Relaxed point defects in BiTeS (C2/m)

Each is one defect in a periodic cell, named by the atoms that it adds and removes. Nearby atoms may have rearranged, and its site needn't be the most stable one. Unless it was free, the lattice is the bulk crystal's, which may come from another functional.

One Bi vacancy (Bi15S16Te16), relaxed in r2SCAN+rVV10:
47
Lattice="1.336 8.53 -5.7043 2.6719 0 -11.4085 -8.5504 0 -27.4942" pbc="T T T"
Te -4.714 6.899 -43.178
S -3.685 4.499 -35.273
Bi -5.141 4.61 -32.165
S -3.237 6.482 -32.167
Bi -5.408 0.398 -32.121
S -3.412 2.397 -32.098
Bi -3.03 6.641 -29.653
S -5.079 0.262 -29.552
S -4.978 4.532 -29.559
Bi -3.204 2.418 -29.522
Te -1.193 4.354 -26.658
Bi -6.45 4.641 -26.471
S -4.73 6.61 -26.4
S -4.731 2.404 -26.344
Te -6.867 0.698 -26.105
Te -2.113 0.298 -24.12
Te -2.145 4.607 -24.063
S -6.26 0.233 -23.827
Bi -4.396 2.515 -23.78
Bi -4.602 6.743 -23.787
Bi -0.157 2.2 -21.174
Bi -0.14 6.489 -21.131
Te -2.543 0.076 -21.007
Te -2.502 4.336 -20.961
S -0.011 2.224 -18.599
S -0.004 6.493 -18.583
Bi 1.916 4.295 -18.54
Te -3.542 0.236 -18.429
Te -3.434 4.414 -18.349
Bi -1.484 2.237 -15.469
S 0.351 0.132 -15.379
S 0.366 4.379 -15.387
Bi -1.488 6.489 -15.425
Te -3.838 0.11 -15.31
Te 2.843 6.517 -13.119
S -1.339 2.277 -12.89
S -1.352 6.518 -12.876
Bi 0.56 0.112 -12.796
Te 2.891 2.261 -12.819
Bi 0.508 4.363 -12.796
Te 2.322 6.626 -10.023
S -0.98 0.115 -9.705
S -0.971 4.34 -9.717
Te 1.526 2.246 -7.373
Te 1.492 6.496 -7.373
Bi -0.715 0.174 -7.11
Te 0.906 2.409 -4.285
